Relaxed surfaces of ZrInSc2S2P2 (R-3m)

Miller indices refer to the conventional cell with roughly a = 3.7 Å, c = 40.2 Å. A slab's termination, or an adsorbate's site, needn't be the most stable one. Unless it was free, the lattice is the bulk crystal's, which may come from another functional.

A (0001) slab (2 In, 4 P, 4 S, 4 Sc and 2 Zr atoms), relaxed in r2SCAN:
16
Lattice="3.7354 0 0 0 6.47 0 0 0 28.6088" pbc="T T F"
In 0 6.371 7.918
S 1.868 1.052 9.755
S 0 4.332 9.795
Sc 0 2.177 11.211
Sc 1.868 5.375 11.205
P 0 0.009 12.755
P 1.868 3.227 12.752
Zr 1.868 1.078 14.304
Zr 0 4.313 14.304
P 0 2.148 15.854
P 1.868 5.4 15.857
Sc 1.868 3.251 17.404
Sc 0 6.449 17.398
S 0 4.295 18.814
S 1.868 1.105 18.854
In 0 2.256 20.691

A (0001) slab (1 In, 2 P, 2 S, 2 Sc and 1 Zr atoms), relaxed in r2SCAN with the first 3 atoms held:
8
Lattice="3.7354 0 0 -1.8677 3.235 0 0 0 26.3332" pbc="T T F"
Sc 0 2.157 11.212
P 0 0 12.753
Zr 1.868 1.078 14.304
In 0 0 7.64
S 1.868 1.078 9.688
P 0 2.157 15.831
Sc 0 0 17.586
S 1.868 1.078 18.803
